Relaxed structures from a DFT study of Sc in place of Al paired with O in place of N at the 180° domain wall on (10-10) in wurtzite AlN

They can include metastable forms and reference structures, such as a clean host or a free molecule. Learned potentials proposed many of the starting structures, and made any amorphous part.

The defect with the wall at one place (Al107N107OSc, charge +1), relaxed in r2SCAN+rVV10:
216
Lattice="9.9454 0 0 0 9.3111 0 -0.0006 1.5534 24.2525" pbc="T T T"
N 2.724 2.24 0.94
Al 4.643 2.24 0.944
N 7.696 2.24 0.938
Al 9.615 2.24 0.941
N 2.724 5.344 0.94
Al 4.643 5.344 0.945
N 7.696 5.344 0.939
Al 9.615 5.345 0.942
N 2.724 8.447 0.941
Al 4.643 8.447 0.945
N 7.696 8.447 0.94
Al 9.616 8.447 0.943
N 0.254 0.688 1.809
Al 2.141 0.688 1.799
N 5.227 0.688 1.812
Al 7.114 0.688 1.799
N 0.255 3.792 1.806
Al 2.142 3.792 1.797
N 5.227 3.792 1.811
Al 7.114 3.792 1.797
N 0.254 6.895 1.81
Al 2.142 6.895 1.8
N 5.227 6.896 1.813
Al 7.114 6.895 1.799
N 2.733 0.687 3.6
Al 4.628 0.687 3.601
N 7.706 0.687 3.6
Al 9.6 0.687 3.597
N 2.734 3.791 3.597
Al 4.628 3.791 3.6
N 7.705 3.79 3.598
Al 9.6 3.79 3.592
N 2.733 6.894 3.601
Al 4.628 6.894 3.602
N 7.706 6.893 3.601
Al 9.601 6.893 3.598
N 0.247 2.241 4.486
Al 2.146 2.24 4.483
N 5.219 2.239 4.495
Al 7.117 2.239 4.484
N 0.247 5.338 4.488
Al 2.146 5.34 4.485
N 5.22 5.342 4.495
Al 7.117 5.341 4.486
N 0.247 8.446 4.489
Al 2.145 8.446 4.486
N 5.219 8.446 4.496
Al 7.118 8.445 4.486
N 2.734 2.24 6.283
Al 4.63 2.239 6.279
N 7.703 2.239 6.285
Al 9.599 2.243 6.266
N 2.733 5.338 6.285
Al 4.63 5.34 6.279
N 7.704 5.337 6.287
Al 9.6 5.332 6.269
N 2.73 8.445 6.288
Al 4.628 8.445 6.28
N 7.705 8.444 6.286
Al 9.603 8.443 6.27
N 0.245 0.696 7.157
Al 2.143 0.69 7.163
N 5.217 0.687 7.182
Al 7.112 0.685 7.165
N 0.245 3.784 7.186
Al 2.144 3.789 7.171
N 5.217 3.789 7.186
Al 7.114 3.787 7.174
N 0.244 6.88 7.158
Al 2.141 6.888 7.165
N 5.218 6.893 7.181
Al 7.113 6.891 7.168
Al 9.592 0.69 8.924
Al 9.596 6.873 8.931
N 2.735 0.698 8.968
Al 4.628 0.693 8.963
N 7.696 0.682 8.972
N 2.726 3.788 8.977
Al 4.628 3.791 8.969
N 7.707 3.784 8.98
Al 9.602 3.786 8.966
N 2.735 6.882 8.969
Al 4.628 6.884 8.963
N 7.697 6.893 8.974
N 0.276 8.441 9.745
Al 2.157 8.445 9.816
Al 7.083 8.443 9.847
N 0.239 2.215 9.894
Al 2.142 2.239 9.856
N 5.219 2.239 9.878
Al 7.112 2.234 9.856
N 0.238 5.338 9.877
Al 2.138 5.341 9.861
N 5.217 5.34 9.874
Al 7.11 5.339 9.858
N 5.184 8.445 9.873
N 7.719 2.219 11.675
N 2.733 2.264 11.66
Al 4.623 2.267 11.66
Al 9.587 2.318 11.66
N 2.745 5.339 11.656
Al 4.628 5.337 11.666
N 7.702 5.343 11.662
Al 9.589 5.324 11.672
Al 4.6 8.439 11.665
N 2.655 8.462 11.672
N 7.617 8.457 11.667
Sc 9.67 8.47 11.687
Al 2.156 3.81 12.542
N 5.214 3.793 12.543
Al 7.126 3.794 12.54
N 5.165 6.896 12.549
Al 7.088 6.886 12.535
Al 7.043 10.005 12.529
O 0.332 0.884 12.64
N 0.235 3.794 12.554
N 0.276 6.788 12.605
Al 2.185 6.862 12.563
Al 2.313 10.046 12.582
N 5.124 10.007 12.556
Al 0.336 3.813 14.437
N 2.254 3.801 14.416
Al 5.316 3.8 14.428
N 7.236 3.799 14.411
N 2.28 6.903 14.436
Al 5.297 6.899 14.433
N 7.219 6.9 14.405
N 2.274 10.01 14.431
Al 5.296 10.009 14.445
N 7.218 10.01 14.394
Al 0.364 6.875 14.463
Al 0.393 10.044 14.514
Al 7.803 2.248 15.282
Al 2.851 2.269 15.307
N 4.729 2.253 15.297
N 9.697 2.26 15.3
Al 2.848 5.345 15.301
N 4.73 5.344 15.296
N 9.695 5.347 15.315
Al 7.806 5.353 15.287
Al 2.855 8.445 15.309
N 4.731 8.455 15.299
Al 7.802 8.454 15.267
N 9.706 8.468 15.254
N 2.244 2.249 17.083
Al 5.328 2.249 17.1
N 7.221 2.246 17.074
Al 0.349 2.257 17.111
Al 0.352 5.348 17.108
N 2.247 5.349 17.085
Al 5.326 5.349 17.097
N 7.218 5.351 17.078
Al 0.348 8.455 17.094
N 2.241 8.457 17.081
Al 5.332 8.454 17.098
N 7.229 8.455 17.065
Al 2.836 3.8 17.989
N 4.733 3.798 17.978
Al 7.804 3.8 17.98
N 9.702 3.801 17.985
Al 2.835 6.902 17.984
N 4.733 6.904 17.973
Al 7.806 6.902 17.975
N 9.704 6.907 17.97
Al 2.835 10.007 17.984
N 4.734 10.005 17.973
Al 7.806 10.006 17.976
N 9.705 10.007 17.969
Al 0.346 3.798 19.783
N 2.244 3.797 19.77
Al 5.319 3.798 19.778
N 7.216 3.797 19.765
Al 0.346 6.903 19.775
N 2.244 6.902 19.766
Al 5.319 6.901 19.775
N 7.218 6.902 19.761
Al 0.346 10.005 19.775
N 2.244 10.005 19.766
Al 5.319 10.005 19.776
N 7.218 10.004 19.761
Al 2.836 2.245 20.663
N 4.731 2.245 20.66
Al 7.808 2.245 20.659
N 9.703 2.244 20.66
Al 2.836 5.35 20.662
N 4.73 5.35 20.66
Al 7.808 5.35 20.658
N 9.702 5.352 20.659
Al 2.836 8.453 20.661
N 4.731 8.453 20.659
Al 7.808 8.453 20.658
N 9.703 8.454 20.658
N 2.236 2.243 22.449
N 7.209 2.243 22.446
N 2.236 5.348 22.449
N 7.209 5.348 22.446
N 2.236 8.452 22.448
N 7.209 8.452 22.445
Al 0.349 2.243 22.462
Al 5.322 2.244 22.462
Al 0.349 5.349 22.462
Al 5.322 5.348 22.462
Al 0.349 8.452 22.461
Al 5.322 8.452 22.462
Al 2.82 3.796 23.317
N 4.74 3.796 23.319
Al 7.792 3.796 23.314
N 9.711 3.796 23.317
Al 2.82 6.9 23.317
N 4.74 6.9 23.319
Al 7.792 6.9 23.315
N 9.711 6.901 23.317
Al 2.82 10.003 23.317
N 4.74 10.003 23.32
Al 7.792 10.003 23.316
N 9.712 10.003 23.319

The defect with the wall at one place (Al107N107OSc, charge +1), relaxed in r2SCAN+rVV10:
216
Lattice="9.9454 0 0 0 9.3111 0 -0.0006 1.5534 24.2525" pbc="T T T"
N 2.725 2.24 0.939
Al 4.644 2.24 0.944
N 7.697 2.24 0.938
Al 9.617 2.24 0.942
N 2.725 5.345 0.939
Al 4.645 5.345 0.945
N 7.697 5.344 0.939
Al 9.617 5.345 0.942
N 2.725 8.447 0.94
Al 4.645 8.448 0.945
N 7.697 8.447 0.94
Al 9.617 8.447 0.944
N 0.255 0.689 1.809
Al 2.143 0.688 1.799
N 5.228 0.689 1.812
Al 7.115 0.688 1.799
N 0.256 3.792 1.806
Al 2.143 3.792 1.797
N 5.228 3.792 1.811
Al 7.115 3.792 1.797
N 0.255 6.895 1.811
Al 2.143 6.895 1.799
N 5.228 6.896 1.813
Al 7.115 6.895 1.8
N 2.734 0.687 3.6
Al 4.628 0.687 3.601
N 7.706 0.687 3.6
Al 9.601 0.687 3.597
N 2.735 3.791 3.597
Al 4.628 3.791 3.6
N 7.706 3.79 3.598
Al 9.6 3.79 3.592
N 2.734 6.894 3.601
Al 4.628 6.894 3.602
N 7.706 6.893 3.601
Al 9.601 6.893 3.599
N 0.247 2.242 4.487
Al 2.146 2.24 4.484
N 5.219 2.239 4.495
Al 7.117 2.239 4.485
N 0.247 5.338 4.489
Al 2.146 5.34 4.485
N 5.22 5.342 4.495
Al 7.117 5.341 4.487
N 0.247 8.446 4.489
Al 2.145 8.446 4.486
N 5.219 8.446 4.497
Al 7.118 8.446 4.487
N 2.733 2.241 6.283
Al 4.629 2.24 6.279
N 7.702 2.239 6.286
Al 9.598 2.243 6.266
N 2.733 5.338 6.285
Al 4.629 5.34 6.279
N 7.703 5.337 6.288
Al 9.599 5.331 6.269
N 2.729 8.445 6.288
Al 4.627 8.445 6.28
N 7.705 8.444 6.288
Al 9.602 8.442 6.271
N 0.244 0.696 7.158
Al 2.141 0.691 7.164
N 5.216 0.687 7.182
Al 7.111 0.686 7.167
N 0.244 3.784 7.187
Al 2.144 3.789 7.172
N 5.216 3.789 7.187
Al 7.113 3.787 7.177
N 0.243 6.879 7.158
Al 2.14 6.888 7.166
N 5.217 6.893 7.182
Al 7.112 6.891 7.17
Al 9.588 0.69 8.923
Al 9.593 6.871 8.929
N 2.733 0.699 8.967
Al 4.626 0.694 8.962
N 7.693 0.682 8.974
N 2.724 3.788 8.977
Al 4.626 3.792 8.968
N 7.705 3.783 8.983
Al 9.599 3.785 8.967
N 2.733 6.882 8.969
Al 4.626 6.884 8.962
N 7.695 6.893 8.976
N 0.276 8.44 9.74
Al 2.158 8.445 9.818
N 0.238 2.213 9.897
Al 2.144 2.239 9.86
N 5.215 2.24 9.879
Al 7.111 2.234 9.864
N 0.236 5.337 9.879
Al 2.139 5.341 9.865
N 5.216 5.34 9.873
Al 7.111 5.339 9.866
N 5.18 8.446 9.873
Al 7.081 8.443 9.854
N 7.712 2.224 11.68
N 2.72 2.261 11.664
Al 4.624 2.26 11.659
Al 9.586 2.325 11.658
N 2.737 5.341 11.66
Al 4.63 5.34 11.66
N 7.695 5.342 11.669
Al 9.593 5.323 11.671
Al 4.604 8.445 11.663
N 2.636 8.468 11.676
N 7.616 8.455 11.669
Sc 9.675 8.467 11.675
N 0.246 3.792 12.584
Al 2.142 3.811 12.568
N 5.217 3.793 12.567
Al 7.106 3.796 12.568
N 0.28 6.787 12.635
Al 2.161 6.862 12.585
N 5.181 6.898 12.566
Al 7.079 6.887 12.564
N 5.161 10.008 12.57
Al 7.052 10.004 12.562
Al 2.243 10.051 12.591
O 0.325 0.88 12.681
N 7.724 10.009 14.334
N 2.738 3.802 14.356
Al 4.628 3.801 14.371
N 7.713 3.798 14.354
Al 9.597 3.813 14.389
N 2.746 6.901 14.37
Al 4.628 6.898 14.379
N 7.706 6.899 14.35
Al 9.591 6.873 14.402
N 2.731 10.016 14.375
Al 4.624 10.009 14.39
Al 9.585 10.045 14.472
N 5.21 2.248 15.231
Al 7.123 2.255 15.23
N 5.211 5.348 15.232
Al 7.126 5.348 15.234
Al 2.16 5.35 15.246
Al 2.166 8.449 15.236
Al 7.128 8.449 15.225
N 0.241 8.463 15.203
N 5.213 8.457 15.227
N 0.245 2.269 15.254
Al 2.166 2.265 15.252
N 0.238 5.343 15.262
N 2.263 2.25 17.113
Al 5.314 2.247 17.121
N 7.235 2.246 17.097
Al 0.347 2.257 17.142
Al 0.344 5.347 17.138
N 2.264 5.349 17.113
Al 5.312 5.35 17.119
N 7.232 5.349 17.102
Al 0.341 8.454 17.119
N 2.255 8.454 17.099
Al 5.317 8.454 17.117
N 7.239 8.456 17.093
Al 2.847 3.801 17.984
N 4.732 3.798 17.978
Al 7.812 3.799 17.975
N 9.699 3.8 17.991
Al 2.843 6.903 17.976
N 4.73 6.905 17.974
Al 7.813 6.902 17.971
N 9.701 6.907 17.974
Al 2.843 10.004 17.976
N 4.73 10.004 17.974
Al 7.813 10.006 17.972
N 9.702 10.006 17.971
Al 0.353 3.798 19.789
N 2.248 3.797 19.77
Al 5.326 3.797 19.781
N 7.221 3.797 19.764
Al 0.352 6.903 19.78
N 2.248 6.902 19.764
Al 5.325 6.902 19.778
N 7.221 6.902 19.761
Al 0.352 10.004 19.78
N 2.248 10.004 19.764
Al 5.325 10.005 19.779
N 7.221 10.005 19.761
Al 2.838 2.244 20.66
N 4.734 2.244 20.659
Al 7.81 2.245 20.657
N 9.706 2.243 20.66
Al 7.81 5.35 20.657
Al 2.838 5.351 20.66
N 4.734 5.35 20.658
N 9.706 5.352 20.66
Al 2.838 8.453 20.659
N 4.734 8.453 20.658
Al 7.81 8.453 20.656
N 9.705 8.454 20.659
N 2.239 2.243 22.448
N 7.211 2.243 22.446
N 2.239 5.348 22.448
N 7.211 5.348 22.446
N 2.239 8.452 22.447
N 7.211 8.452 22.445
Al 0.352 2.243 22.463
Al 5.325 2.244 22.462
Al 0.352 5.349 22.463
Al 5.325 5.348 22.462
Al 0.352 8.452 22.462
Al 5.325 8.452 22.462
Al 2.822 3.796 23.315
N 4.742 3.796 23.319
Al 7.794 3.796 23.314
N 9.714 3.796 23.317
Al 2.823 6.9 23.316
N 4.742 6.9 23.319
Al 7.794 6.9 23.315
N 9.713 6.901 23.318
Al 2.822 10.003 23.317
N 4.742 10.003 23.32
Al 7.794 10.003 23.316
N 9.714 10.003 23.319
